Relaxed structures from a DFT study of these cases:
- MoO2Cl2 adsorbed on a full inhibitor layer of aniline (bound by aniline + OH* → C6H6N* + H2O; 4.2 per nm²), less one molecule per cell, on amorphous HfO2 with 6.7 OH per nm²
- the reaction [C6H6N]* + MoO2Cl2 → Cl* + [C6H6N]MoO2Cl at a full inhibitor layer of aniline (bound by aniline + OH* → C6H6N* + H2O; 4.2 per nm²), less one molecule per cell, on amorphous HfO2 with 6.7 OH per nm²
- the reaction O-H* + MoO2Cl2 → O-MoO2Cl* + HCl at a full inhibitor layer of aniline (bound by aniline + OH* → C6H6N* + H2O; 4.2 per nm²), less one molecule per cell, on amorphous HfO2 with 6.7 OH per nm²
- the reaction MoO2Cl2 → MoO2Cl* + Cl* at a full inhibitor layer of aniline (bound by aniline + OH* → C6H6N* + H2O; 4.2 per nm²) on amorphous HfO2 with 6.7 OH per nm²
- the reaction O-H* + MoO2Cl2 → O-MoO2Cl* + HCl at a full inhibitor layer of aniline (bound by aniline + OH* → C6H6N* + H2O; 4.2 per nm²) on amorphous HfO2 with 6.7 OH per nm²
- MoO2Cl2 adsorbed on a full inhibitor layer of aniline (bound by aniline + OH* → C6H6N* + H2O; 4.2 per nm²) on amorphous HfO2 with 6.7 OH per nm²
- the reaction [C6H6N]* + MoO2Cl2 → Cl* + [C6H6N]MoO2Cl at a full inhibitor layer of aniline (bound by aniline + OH* → C6H6N* + H2O; 4.2 per nm²) on amorphous HfO2 with 6.7 OH per nm²

They can include metastable forms and reference structures, such as a clean host or a free molecule. Learned potentials proposed many of the starting structures, and made any amorphous part.

A slab (C24ClH33Hf28N4O58), relaxed in r2SCAN+rVV10 with the first 49 atoms held:
148
Lattice="11.0452 0 0 -0.3012 10.8186 0 0 0 32.5" pbc="T T F"
H 3.936 6.808 6
O 4.147 7.473 6.655
H 0.503 1.544 7.021
H 2.618 3.776 7.005
O 1.034 0.885 7.479
O 1.971 3.436 7.627
H 6.892 8.544 7.691
O 1.544 9.102 7.869
O 9.528 8.735 8.066
Hf 3.057 7.979 8.209
H 4.377 10.627 8.22
O 2.018 6.307 8.3
O 4.565 9.685 8.312
O 6.901 8.257 8.61
Hf -0.088 9.996 8.559
O 10.165 4.413 8.75
Hf 2.333 1.742 8.914
O 4.261 1.958 8.916
Hf 1.026 4.792 8.981
H 6.879 6.044 8.958
O 9.872 0.572 9.287
O 6.962 5.309 9.578
O 7.571 2.533 9.751
Hf 8.725 8.243 9.782
O 1.72 0.124 9.932
Hf 5.617 9.168 10.042
O 1.548 3.061 10.13
Hf 8.717 4.309 10.109
O 3.958 7.954 10.117
Hf 5.618 2.347 10.356
O 9.403 6.454 10.389
O 10.53 9.066 10.431
O 5.564 0.263 10.567
Hf 8.797 1.012 10.78
O 7.66 9.826 10.836
O 0.983 5.385 10.872
O 5.046 4.194 10.951
O 6.887 7.56 10.973
O 9.74 2.813 11.216
Hf 6.206 5.764 11.69
O 1.466 8.172 11.661
Hf 0.733 10.249 11.7
Hf -0.152 6.857 11.828
Hf 0.517 3.438 11.92
O 7.726 4.499 11.956
O 4.279 2.079 12.061
O 6.846 1.814 12.203
Hf 3.387 7.977 12.179
O 5.192 9.052 12.168
O 9.96 0.19 12.266
O 1.001 1.495 12.353
O 4.191 6.129 12.357
O 2.79 10.181 12.544
Hf 5.142 0.291 12.642
O 10.278 5.036 12.589
Hf 7.389 8.711 12.744
Hf 4.047 3.95 12.826
O 9.403 8.111 12.785
O 2.074 4.038 13.153
O 6.775 6.883 13.479
O 6.704 10.474 13.483
Hf 7.475 3.156 13.566
O 5.807 4.34 13.627
O 0.433 9.923 13.723
O 0.364 6.871 13.915
Hf 10.786 1.077 13.995
O -0.045 3.163 14.205
O 8.86 1.772 14.288
O 3.007 8.093 14.255
O 4.463 0.013 14.555
Hf 10.237 5.161 14.57
O 3.871 2.784 14.785
O 8.268 4.749 14.802
Hf 10.153 8.612 14.753
O 7.921 8.759 14.845
Hf 2.224 10.068 14.776
O 6.511 1.908 14.979
H 5.703 4.968 15.021
Hf 7.897 0.173 15.145
O 1.577 1.232 15.088
Hf 1.887 3.35 15.108
O 3.237 5.214 15.216
Hf 7.453 6.676 15.349
Hf 1.919 6.792 15.382
O 9.609 10.537 15.386
O 9.46 6.84 15.613
O 0.763 5.033 15.798
O 0.949 8.628 15.826
Hf 4.848 1.469 15.913
O 5.827 5.413 15.937
H 7.488 3.574 16.616
O 6.518 0.08 16.686
N 3.102 10.666 16.832
Hf 4.19 4.851 17.057
H 3.848 10.002 17.052
H 0.764 0.223 17.201
O 2.574 3.451 17.158
H 6.188 10.059 17.172
N 2.864 6.752 17.368
H 3.637 7.423 17.404
Cl 6.72 7.851 17.443
N 5.149 2.83 17.694
C 7.564 3.281 17.652
H 9.667 3.687 17.744
H 2.307 2.815 17.835
C 2.743 0.179 18.044
H 0.563 5.569 17.994
C 1.361 0.388 18.088
C 6.421 2.871 18.342
C 8.793 3.35 18.296
H 4.48 2.532 18.409
C 2.134 6.914 18.577
C 0.934 6.226 18.772
H 5.709 6.217 18.81
N 4.972 5.521 18.867
H 4.554 0.174 19.209
C 3.481 0.349 19.226
C 0.746 0.767 19.277
H 10.716 0.905 19.291
H 3.546 8.277 19.447
C 8.909 3.01 19.641
C 2.605 7.754 19.586
C 6.546 2.516 19.687
H 2.866 4.145 19.757
C 0.222 6.386 19.954
H 9.865 3.084 20.145
H 10.331 5.854 20.082
H 5.663 2.228 20.25
C 4.745 5.132 20.168
C 7.777 2.587 20.326
C 2.86 0.728 20.408
C 1.487 0.946 20.439
C 3.62 4.362 20.51
C 1.892 7.906 20.765
H 6.514 6.067 20.958
C 0.696 7.222 20.957
C 5.637 5.476 21.202
H 3.454 0.858 21.306
H 0.998 1.236 21.361
H 7.841 2.328 21.377
H 2.275 8.562 21.537
C 3.415 3.936 21.814
H 0.141 7.341 21.879
H 2.527 3.359 22.045
C 5.425 5.045 22.499
C 4.316 4.263 22.821
H 6.135 5.319 23.272
H 4.148 3.937 23.84

A slab (C24Cl2H34Hf28MoN4O61), relaxed in r2SCAN+rVV10 with the first 49 atoms held:
154
Lattice="11.0452 0 0 -0.3012 10.8186 0 0 0 30" pbc="T T F"
H 3.936 6.808 6
O 4.147 7.473 6.655
H 0.503 1.544 7.021
H 2.618 3.776 7.005
O 1.034 0.885 7.479
O 1.971 3.436 7.627
H 6.892 8.544 7.691
O 1.544 9.102 7.87
O 9.528 8.735 8.066
Hf 3.057 7.979 8.209
H 4.377 10.627 8.22
O 2.018 6.307 8.3
O 4.565 9.685 8.312
O 6.901 8.257 8.61
Hf -0.088 9.996 8.559
O 10.165 4.413 8.75
Hf 2.333 1.742 8.914
O 4.261 1.958 8.916
Hf 1.026 4.792 8.981
H 6.879 6.044 8.958
O 9.872 0.572 9.287
O 6.962 5.309 9.578
O 7.571 2.533 9.751
Hf 8.725 8.243 9.782
O 1.72 0.124 9.932
Hf 5.617 9.168 10.042
O 1.548 3.061 10.13
Hf 8.717 4.309 10.109
O 3.958 7.954 10.117
Hf 5.618 2.347 10.356
O 9.403 6.454 10.389
O 10.53 9.066 10.431
O 5.564 0.263 10.567
Hf 8.797 1.012 10.78
O 7.66 9.826 10.836
O 0.983 5.385 10.872
O 5.046 4.194 10.951
O 6.887 7.56 10.973
O 9.74 2.813 11.216
Hf 6.206 5.764 11.69
O 1.466 8.172 11.661
Hf 0.733 10.249 11.7
Hf -0.152 6.857 11.828
Hf 0.517 3.438 11.92
O 7.726 4.499 11.956
O 4.279 2.079 12.061
O 6.846 1.814 12.203
Hf 3.387 7.977 12.179
O 5.192 9.052 12.168
O 9.953 0.175 12.257
O 0.985 1.474 12.321
O 4.162 6.108 12.337
O 10.251 5.04 12.53
O 2.81 10.171 12.544
Hf 5.159 0.295 12.648
Hf 4.011 3.997 12.718
O 9.395 8.093 12.79
Hf 7.366 8.683 12.77
O 2.102 3.849 13.212
O 6.712 6.872 13.468
O 6.679 10.449 13.538
Hf 7.449 3.11 13.607
O 5.717 4.218 13.631
O 0.438 9.916 13.705
O 0.422 6.821 13.923
Hf 10.775 1.074 13.968
O -0.064 3.176 14.121
O 8.846 1.731 14.25
O 2.965 8.115 14.266
O 4.412 0.204 14.534
Hf 10.176 5.119 14.492
Hf 10.15 8.61 14.741
Hf 2.241 10.108 14.741
O 8.255 4.698 14.76
O 7.916 8.733 14.883
O 1.605 1.223 15.04
H 5.755 4.849 14.957
O 6.542 1.896 15.073
Hf 7.927 0.14 15.187
Hf 1.827 3.308 15.214
O 3.006 5.181 15.197
O 9.624 10.531 15.341
Hf 7.467 6.642 15.395
O 3.827 2.88 15.475
O 9.481 6.802 15.521
Hf 1.899 6.909 15.532
O 0.919 8.707 15.839
O 0.609 5.03 15.883
O 5.869 5.29 15.875
Hf 4.957 1.364 16.118
O 6.621 0.064 16.797
N 3.248 10.466 16.825
Hf 4.182 4.782 16.878
O 3.509 6.853 16.931
H 3.935 9.713 16.915
Cl 10.521 2.755 17.114
H 1.229 0.827 17.317
N 7.001 7.289 17.321
O 2.208 3.854 17.408
H 9.55 8.12 17.372
H 7.559 3.054 17.642
H 6.43 10.304 17.576
O 0.99 6.59 17.703
H 6.144 6.917 17.727
H 3.502 7.283 17.795
N 4.918 2.68 17.91
Mo 0.208 5.045 17.883
H 2.185 3.124 18.045
C 8.881 8.677 18.016
O 9.637 5.439 18.073
C 7.542 8.263 18.136
C 2.708 10.743 18.101
C 1.803 0.627 18.211
H 4.03 2.477 18.371
C 7.234 2.898 18.668
H 10.433 9.973 18.679
N 4.775 5.371 18.799
C 9.392 9.699 18.8
C 5.884 2.672 18.947
H 5.601 4.813 19.01
C 6.765 8.9 19.126
H 4.326 9.874 19.217
H 5.761 8.529 19.305
C 3.391 10.417 19.277
H 2.515 6.727 19.386
C 1.322 1.016 19.456
H 0.378 1.545 19.508
H 9.196 3.133 19.476
C 8.155 2.957 19.706
C 8.598 10.348 19.74
C 4.537 6.162 19.909
C 7.283 9.925 19.909
Cl 0.75 4.396 20.006
C 3.324 6.846 20.097
H 9.298 0.333 20.343
C 5.485 2.524 20.281
H 4.432 2.389 20.504
C 2.9 10.801 20.517
C 2.019 0.705 20.618
H 6.652 10.399 20.653
H 6.462 5.76 20.786
C 5.518 6.282 20.914
C 7.757 2.798 21.027
C 3.109 7.61 21.237
C 6.413 2.581 21.309
H 2.154 8.11 21.357
H 3.46 10.536 21.406
H 1.641 1.013 21.585
H 8.485 2.855 21.827
C 5.296 7.053 22.04
C 4.088 7.728 22.214
H 6.078 2.476 22.335
H 6.073 7.128 22.792
H 3.912 8.319 23.104

A slab (C24H34Hf28N4O59), relaxed in r2SCAN+rVV10 with the first 49 atoms held:
149
Lattice="11.0452 0 0 -0.3012 10.8186 0 0 0 30" pbc="T T F"
H 3.936 6.808 6
O 4.147 7.473 6.655
H 0.503 1.544 7.021
H 2.618 3.776 7.005
O 1.034 0.885 7.479
O 1.971 3.436 7.627
H 6.892 8.544 7.691
O 1.544 9.102 7.87
O 9.528 8.735 8.066
Hf 3.057 7.979 8.209
H 4.377 10.627 8.22
O 2.018 6.307 8.3
O 4.565 9.685 8.312
O 6.901 8.257 8.61
Hf -0.088 9.996 8.559
O 10.165 4.413 8.75
Hf 2.333 1.742 8.914
O 4.261 1.958 8.916
Hf 1.026 4.792 8.981
H 6.879 6.044 8.958
O 9.872 0.572 9.287
O 6.962 5.309 9.578
O 7.571 2.533 9.751
Hf 8.725 8.243 9.782
O 1.72 0.124 9.932
Hf 5.617 9.168 10.042
O 1.548 3.061 10.13
Hf 8.717 4.309 10.109
O 3.958 7.954 10.117
Hf 5.618 2.347 10.356
O 9.403 6.454 10.389
O 10.53 9.066 10.431
O 5.564 0.263 10.567
Hf 8.797 1.012 10.78
O 7.66 9.826 10.836
O 0.983 5.385 10.872
O 5.046 4.194 10.951
O 6.887 7.56 10.973
O 9.74 2.813 11.216
Hf 6.206 5.764 11.69
O 1.466 8.172 11.661
Hf 0.733 10.249 11.7
Hf -0.152 6.857 11.828
Hf 0.517 3.438 11.92
O 7.726 4.499 11.956
O 4.279 2.079 12.061
O 6.846 1.814 12.203
Hf 3.387 7.977 12.179
O 5.192 9.052 12.168
O 9.967 0.187 12.262
O 1.001 1.494 12.352
O 4.179 6.127 12.354
Hf 5.154 0.296 12.647
O 10.283 5.037 12.591
O 2.79 10.193 12.555
Hf 4.044 3.952 12.819
O 9.397 8.11 12.802
Hf 7.372 8.69 12.762
O 2.07 4.028 13.144
O 6.75 6.886 13.478
O 6.701 10.459 13.512
Hf 7.481 3.155 13.567
O 5.809 4.336 13.615
O 0.438 9.912 13.729
O 0.385 6.869 13.905
Hf 10.778 1.071 13.987
O -0.049 3.156 14.208
O 2.989 8.111 14.241
O 8.853 1.756 14.299
O 4.462 0.041 14.565
Hf 10.245 5.15 14.576
O 3.872 2.809 14.787
O 8.293 4.706 14.821
Hf 10.141 8.617 14.751
Hf 2.231 10.091 14.773
O 7.919 8.745 14.895
O 6.498 1.909 14.958
H 5.716 4.951 14.988
O 1.58 1.225 15.078
Hf 1.875 3.356 15.099
Hf 7.896 0.16 15.175
O 3.184 5.205 15.176
Hf 7.481 6.658 15.388
Hf 1.899 6.827 15.365
O 9.614 10.538 15.374
O 9.496 6.829 15.6
O 0.754 5.037 15.828
Hf 4.85 1.505 15.919
O 5.827 5.392 15.91
O 0.949 8.622 15.862
H 7.617 3.485 16.629
O 6.527 0.163 16.725
N 3.122 10.678 16.853
Hf 4.15 4.904 16.967
H 3.868 10.005 17.045
O 2.615 3.424 17.117
O 3.05 6.757 17.125
H 0.921 0.724 17.258
N 6.937 7.35 17.316
H 9.45 8.226 17.491
H 6.294 10.412 17.512
N 5.204 2.927 17.66
C 7.621 3.356 17.701
H 6.033 7.033 17.655
H 2.225 2.984 17.883
H 9.704 3.817 17.88
H 2.939 7.217 17.968
C 2.847 0.247 18.08
C 1.54 0.752 18.146
C 7.402 8.35 18.138
C 8.745 8.77 18.107
H 4.508 2.653 18.356
C 6.431 3.042 18.363
C 8.796 3.548 18.415
C 9.195 9.797 18.921
H 10.241 10.074 18.872
N 4.46 5.409 18.988
H 5.521 8.662 19.141
C 6.549 9.003 19.055
H 4.309 10.645 19.24
C 3.602 0.229 19.264
C 1.046 1.286 19.332
H 5.353 5.04 19.314
H 1.885 6.036 19.308
H 0.033 1.674 19.35
C 6.462 2.902 19.757
C 8.816 3.43 19.801
C 8.338 10.447 19.804
C 7.014 10.026 19.875
C 3.933 6.257 19.952
C 2.557 6.556 19.984
H 5.544 2.656 20.284
H 8.995 0.437 20.428
C 3.094 0.743 20.449
H 9.73 3.604 20.357
C 1.819 1.297 20.49
C 7.641 3.097 20.465
H 6.331 10.501 20.571
H 5.81 6.623 20.938
C 4.748 6.85 20.933
C 2.041 7.461 20.905
H 0.98 7.68 20.893
H 3.703 0.712 21.345
H 1.426 1.713 21.41
H 7.636 2.997 21.544
C 2.868 8.064 21.844
C 4.221 7.734 21.86
H 4.879 8.179 22.599
H 2.463 8.767 22.561

A slab (C24Cl2H34Hf28MoN4O61), relaxed in r2SCAN+rVV10 with the first 49 atoms held:
154
Lattice="11.0452 0 0 -0.3012 10.8186 0 0 0 30" pbc="T T F"
H 3.936 6.808 6
O 4.147 7.473 6.655
H 0.503 1.544 7.021
H 2.618 3.776 7.005
O 1.034 0.885 7.479
O 1.971 3.436 7.627
H 6.892 8.544 7.691
O 1.544 9.102 7.87
O 9.528 8.735 8.066
Hf 3.057 7.979 8.209
H 4.377 10.627 8.22
O 2.018 6.307 8.3
O 4.565 9.685 8.312
O 6.901 8.257 8.61
Hf -0.088 9.996 8.559
O 10.165 4.413 8.75
Hf 2.333 1.742 8.914
O 4.261 1.958 8.916
Hf 1.026 4.792 8.981
H 6.879 6.044 8.958
O 9.872 0.572 9.287
O 6.962 5.309 9.578
O 7.571 2.533 9.751
Hf 8.725 8.243 9.782
O 1.72 0.124 9.932
Hf 5.617 9.168 10.042
O 1.548 3.061 10.13
Hf 8.717 4.309 10.109
O 3.958 7.954 10.117
Hf 5.618 2.347 10.356
O 9.403 6.454 10.389
O 10.53 9.066 10.431
O 5.564 0.263 10.567
Hf 8.797 1.012 10.78
O 7.66 9.826 10.836
O 0.983 5.385 10.872
O 5.046 4.194 10.951
O 6.887 7.56 10.973
O 9.74 2.813 11.216
Hf 6.206 5.764 11.69
O 1.466 8.172 11.661
Hf 0.733 10.249 11.7
Hf -0.152 6.857 11.828
Hf 0.517 3.438 11.92
O 7.726 4.499 11.956
O 4.279 2.079 12.061
O 6.846 1.814 12.203
Hf 3.387 7.977 12.179
O 5.192 9.052 12.168
O 9.928 0.158 12.279
O 0.956 1.458 12.311
O 4.164 6.107 12.32
O 10.316 5.033 12.625
O 2.814 10.168 12.563
Hf 5.156 0.306 12.655
Hf 4.004 4.033 12.712
O 9.408 8.082 12.79
Hf 7.378 8.7 12.761
O 2.103 3.767 13.175
O 6.707 6.885 13.464
Hf 7.448 3.112 13.63
O 6.664 10.448 13.555
O 5.699 4.179 13.661
O 0.45 9.876 13.703
O 0.451 6.82 13.911
Hf 10.78 1.046 13.979
O -0.07 3.128 14.207
O 3.085 8.083 14.229
O 8.842 1.717 14.28
O 4.402 0.273 14.555
Hf 10.25 5.105 14.629
O 8.265 4.736 14.677
Hf 10.191 8.59 14.742
Hf 2.264 10.104 14.737
O 7.953 8.743 14.85
O 1.652 1.144 14.964
H 5.754 4.904 14.973
O 3.233 5.058 15.048
O 6.523 1.899 15.127
Hf 7.948 0.125 15.189
Hf 1.835 3.261 15.18
Hf 7.496 6.646 15.348
Hf 1.998 6.827 15.373
O 9.651 10.511 15.369
O 9.503 6.819 15.531
O 1.015 8.59 15.82
O 3.714 2.794 15.871
O 0.857 5.062 15.861
O 5.895 5.342 15.885
Hf 4.999 1.273 16.231
H 3.996 9.487 16.728
O 6.693 0.053 16.844
N 3.364 10.287 16.821
Hf 4.205 4.659 16.857
O 0.726 2.753 16.958
O 3.345 6.692 17.01
N 6.933 7.438 17.235
H 5.943 7.355 17.446
Cl 9.435 4.485 17.484
H 9.557 7.885 17.471
H 6.524 10.299 17.629
H 1.831 1.121 17.761
H 2.907 6.893 17.852
O 2.555 4.315 18.03
N 4.907 2.563 18.059
H 7.528 2.842 18.078
Mo 0.732 4.139 18.092
C 7.548 8.289 18.13
C 8.939 8.498 18.113
C 2.796 10.241 18.113
H 3.942 2.436 18.373
H 6.356 5.519 18.375
C 2.176 0.402 18.496
N 5.377 5.394 18.642
Cl 0.688 6.518 18.62
H 3.855 8.493 18.764
H 10.619 9.519 18.924
C 9.543 9.397 18.975
C 7.114 2.644 19.06
C 6.811 8.997 19.106
C 3.16 9.273 19.055
C 5.736 2.455 19.19
H 5.745 8.823 19.195
O 0.421 3.515 19.626
C 1.677 0.437 19.791
C 5.224 5.557 19.923
C 8.796 10.123 19.898
H 9.005 2.783 20.043
C 7.426 9.9 19.968
H 0.967 1.211 20.058
H 3.173 6.157 20.069
C 7.942 2.611 20.171
H 3.424 4.478 20.255
H 7.32 5.95 20.316
C 2.655 9.308 20.348
C 5.211 2.19 20.461
C 3.863 5.442 20.543
H 9.573 0.021 20.555
H 4.145 2.008 20.57
C 1.767 10.306 20.73
H 6.819 10.445 20.683
C 6.342 5.852 20.776
H 2.962 8.549 21.061
C 7.413 2.368 21.436
C 6.046 2.147 21.571
H 1.372 10.333 21.738
C 3.799 5.601 22.016
C 6.179 5.985 22.112
H 8.061 2.344 22.305
H 5.621 1.942 22.547
H 2.822 5.504 22.475
C 4.893 5.852 22.75
H 7.045 6.196 22.729
H 4.828 5.962 23.825

A slab (C24ClH33Hf28MoN4O61), relaxed in r2SCAN+rVV10 with the first 49 atoms held:
152
Lattice="11.0452 0 0 -0.3012 10.8186 0 0 0 30" pbc="T T F"
H 3.936 6.808 6
O 4.147 7.473 6.655
H 0.503 1.544 7.021
H 2.618 3.776 7.005
O 1.034 0.885 7.479
O 1.971 3.436 7.627
H 6.892 8.544 7.691
O 1.544 9.102 7.87
O 9.528 8.735 8.066
Hf 3.057 7.979 8.209
H 4.377 10.627 8.22
O 2.018 6.307 8.3
O 4.565 9.685 8.312
O 6.901 8.257 8.61
Hf -0.088 9.996 8.559
O 10.165 4.413 8.75
Hf 2.333 1.742 8.914
O 4.261 1.958 8.916
Hf 1.026 4.792 8.981
H 6.879 6.044 8.958
O 9.872 0.572 9.287
O 6.962 5.309 9.578
O 7.571 2.533 9.751
Hf 8.725 8.243 9.782
O 1.72 0.124 9.932
Hf 5.617 9.168 10.042
O 1.548 3.061 10.13
Hf 8.717 4.309 10.109
O 3.958 7.954 10.117
Hf 5.618 2.347 10.356
O 9.403 6.454 10.389
O 10.53 9.066 10.431
O 5.564 0.263 10.567
Hf 8.797 1.012 10.78
O 7.66 9.826 10.836
O 0.983 5.385 10.872
O 5.046 4.194 10.951
O 6.887 7.56 10.973
O 9.74 2.813 11.216
Hf 6.206 5.764 11.69
O 1.466 8.172 11.661
Hf 0.733 10.249 11.7
Hf -0.152 6.857 11.828
Hf 0.517 3.438 11.92
O 7.726 4.499 11.956
O 4.279 2.079 12.061
O 6.846 1.814 12.203
Hf 3.387 7.977 12.179
O 5.192 9.052 12.168
O 9.964 0.18 12.255
O 1 1.48 12.343
O 4.171 6.113 12.333
O 2.798 10.171 12.542
Hf 5.169 0.299 12.64
O 10.274 5.034 12.578
Hf 4.044 3.994 12.769
O 9.399 8.101 12.792
Hf 7.369 8.686 12.769
O 2.099 3.915 13.151
O 6.725 6.878 13.472
O 6.684 10.452 13.543
Hf 7.47 3.124 13.603
O 5.776 4.277 13.63
O 0.439 9.906 13.717
O 0.408 6.83 13.899
Hf 10.78 1.066 13.98
O -0.048 3.152 14.167
O 8.855 1.73 14.268
O 3.019 8.121 14.255
O 4.407 0.179 14.518
Hf 10.21 5.108 14.558
Hf 10.147 8.606 14.745
Hf 2.237 10.098 14.744
O 8.272 4.678 14.817
O 7.92 8.732 14.881
H 5.742 4.894 14.983
O 1.597 1.221 15.083
O 6.544 1.905 15.058
Hf 1.88 3.314 15.111
O 3.156 5.236 15.071
Hf 7.927 0.141 15.197
O 3.887 2.891 15.223
O 9.628 10.526 15.341
Hf 7.473 6.641 15.392
Hf 1.897 6.843 15.368
O 9.483 6.801 15.534
O 0.942 8.626 15.839
O 0.717 5.041 15.851
O 5.832 5.327 15.91
Hf 4.931 1.38 16.059
H 3.989 9.684 16.698
O 6.58 0.091 16.775
N 3.28 10.419 16.776
Hf 4.124 4.748 16.86
O 10.452 3.074 17.196
O 2.242 3.636 17.241
O 2.848 6.496 17.209
H 9.507 8.354 17.215
N 7.027 7.352 17.31
H 7.349 3.24 17.571
H 6.359 10.349 17.569
H 6.16 7.004 17.719
H 1.684 1.153 17.792
N 4.743 2.696 17.831
C 8.84 8.879 17.887
Mo 0.55 4.081 17.962
H 2.825 6.986 18.04
C 7.548 8.366 18.093
C 2.753 10.349 18.082
H 3.84 2.481 18.259
H 10.335 10.299 18.418
C 2.091 0.449 18.51
Cl 10.73 6.136 18.494
C 7.044 3.018 18.591
C 9.329 9.951 18.617
H 5.914 5.267 18.71
N 4.924 5.505 18.658
H 3.967 8.682 18.669
C 5.714 2.686 18.866
C 3.222 9.401 18.997
C 6.797 8.959 19.131
H 8.992 3.363 19.409
H 5.828 8.543 19.379
O 0.691 3.48 19.535
C 7.965 3.1 19.629
H 2.404 5.449 19.559
C 8.554 10.553 19.6
C 1.652 0.441 19.828
C 4.492 5.831 19.934
C 7.291 10.032 19.864
H 0.915 1.171 20.141
H 9.23 0.58 20.161
C 5.339 2.398 20.18
C 3.136 5.772 20.29
C 2.782 9.396 20.313
H 4.306 2.135 20.394
H 6.673 10.472 20.64
H 6.464 6.238 20.698
C 1.847 10.333 20.738
C 7.583 2.843 20.94
C 5.406 6.197 20.941
H 3.174 8.657 21.002
C 6.267 2.482 21.208
C 2.71 6.054 21.579
H 8.304 2.924 21.744
H 1.653 5.981 21.811
H 1.502 10.335 21.764
H 5.954 2.28 22.225
C 4.977 6.472 22.228
C 3.626 6.405 22.562
H 5.709 6.732 22.983
H 3.296 6.617 23.572

A slab (C24Cl2H34Hf28MoN4O61), relaxed in r2SCAN+rVV10 with the first 49 atoms held:
154
Lattice="11.0452 0 0 -0.3012 10.8186 0 0 0 30" pbc="T T F"
H 3.936 6.808 6
O 4.147 7.473 6.655
H 0.503 1.544 7.021
H 2.618 3.776 7.005
O 1.034 0.885 7.479
O 1.971 3.436 7.627
H 6.892 8.544 7.691
O 1.544 9.102 7.87
O 9.528 8.735 8.066
Hf 3.057 7.979 8.209
H 4.377 10.627 8.22
O 2.018 6.307 8.3
O 4.565 9.685 8.312
O 6.901 8.257 8.61
Hf -0.088 9.996 8.559
O 10.165 4.413 8.75
Hf 2.333 1.742 8.914
O 4.261 1.958 8.916
Hf 1.026 4.792 8.981
H 6.879 6.044 8.958
O 9.872 0.572 9.287
O 6.962 5.309 9.578
O 7.571 2.533 9.751
Hf 8.725 8.243 9.782
O 1.72 0.124 9.932
Hf 5.617 9.168 10.042
O 1.548 3.061 10.13
Hf 8.717 4.309 10.109
O 3.958 7.954 10.117
Hf 5.618 2.347 10.356
O 9.403 6.454 10.389
O 10.53 9.066 10.431
O 5.564 0.263 10.567
Hf 8.797 1.012 10.78
O 7.66 9.826 10.836
O 0.983 5.385 10.872
O 5.046 4.194 10.951
O 6.887 7.56 10.973
O 9.74 2.813 11.216
Hf 6.206 5.764 11.69
O 1.466 8.172 11.661
Hf 0.733 10.249 11.7
Hf -0.152 6.857 11.828
Hf 0.517 3.438 11.92
O 7.726 4.499 11.956
O 4.279 2.079 12.061
O 6.846 1.814 12.203
Hf 3.387 7.977 12.179
O 5.192 9.052 12.168
O 9.953 0.175 12.258
O 0.985 1.474 12.321
O 4.162 6.108 12.336
O 10.251 5.04 12.531
O 2.81 10.171 12.545
Hf 5.159 0.295 12.648
Hf 4.01 3.998 12.718
O 9.396 8.093 12.79
Hf 7.366 8.683 12.769
O 2.102 3.847 13.213
O 6.712 6.872 13.467
O 6.679 10.449 13.538
Hf 7.448 3.11 13.608
O 5.716 4.217 13.632
O 0.438 9.916 13.705
O 0.422 6.821 13.922
Hf 10.775 1.074 13.968
O -0.063 3.175 14.121
O 8.846 1.731 14.248
O 2.967 8.113 14.266
O 4.413 0.203 14.535
Hf 10.177 5.118 14.493
Hf 10.151 8.61 14.74
Hf 2.241 10.11 14.742
O 8.255 4.697 14.761
O 7.917 8.733 14.882
O 1.608 1.22 15.039
H 5.752 4.853 14.956
O 6.542 1.896 15.073
Hf 7.928 0.14 15.186
Hf 1.826 3.307 15.217
O 3.008 5.179 15.195
O 9.625 10.531 15.341
Hf 7.468 6.642 15.394
O 3.825 2.878 15.482
O 9.482 6.802 15.52
Hf 1.902 6.909 15.528
O 0.921 8.705 15.839
O 0.612 5.033 15.885
O 5.867 5.293 15.874
Hf 4.958 1.361 16.12
O 6.624 0.063 16.796
N 3.25 10.462 16.825
Hf 4.183 4.779 16.879
O 3.493 6.844 16.942
H 3.936 9.708 16.913
Cl 10.533 2.746 17.102
H 1.232 0.824 17.316
N 7.002 7.289 17.32
O 2.209 3.859 17.414
H 9.557 8.103 17.377
H 7.559 3.043 17.639
H 6.435 10.304 17.577
O 0.973 6.59 17.719
H 6.142 6.922 17.723
H 3.478 7.271 17.808
N 4.919 2.675 17.912
Mo 0.201 5.043 17.883
H 2.186 3.127 18.05
C 8.889 8.664 18.021
O 9.625 5.424 18.062
C 7.547 8.26 18.135
C 2.708 10.736 18.101
C 1.805 0.621 18.21
H 4.03 2.475 18.374
C 7.236 2.887 18.665
H 10.448 9.947 18.692
N 4.784 5.367 18.797
C 9.405 9.681 18.808
C 5.886 2.665 18.947
H 5.615 4.813 19
C 6.77 8.903 19.121
H 4.322 9.861 19.218
H 5.763 8.54 19.295
C 3.388 10.405 19.277
H 2.517 6.696 19.409
C 1.321 1.007 19.455
H 0.378 1.537 19.506
H 9.201 3.113 19.469
C 8.16 2.94 19.701
C 8.612 10.335 19.745
C 4.553 6.159 19.908
C 7.293 9.924 19.908
Cl 0.732 4.385 20.008
C 3.334 6.828 20.109
C 5.49 2.516 20.281
H 9.316 0.317 20.351
H 4.437 2.384 20.506
C 2.896 10.788 20.517
C 2.016 0.694 20.618
H 6.661 10.403 20.648
H 6.493 5.781 20.76
C 5.545 6.292 20.9
C 7.764 2.782 21.023
C 3.125 7.595 21.249
C 6.419 2.57 21.308
H 2.166 8.084 21.38
H 3.454 10.52 21.406
H 1.636 1 21.585
H 8.494 2.835 21.821
C 5.328 7.064 22.026
C 4.115 7.726 22.213
H 6.086 2.466 22.334
H 6.113 7.151 22.768
H 3.943 8.318 23.104
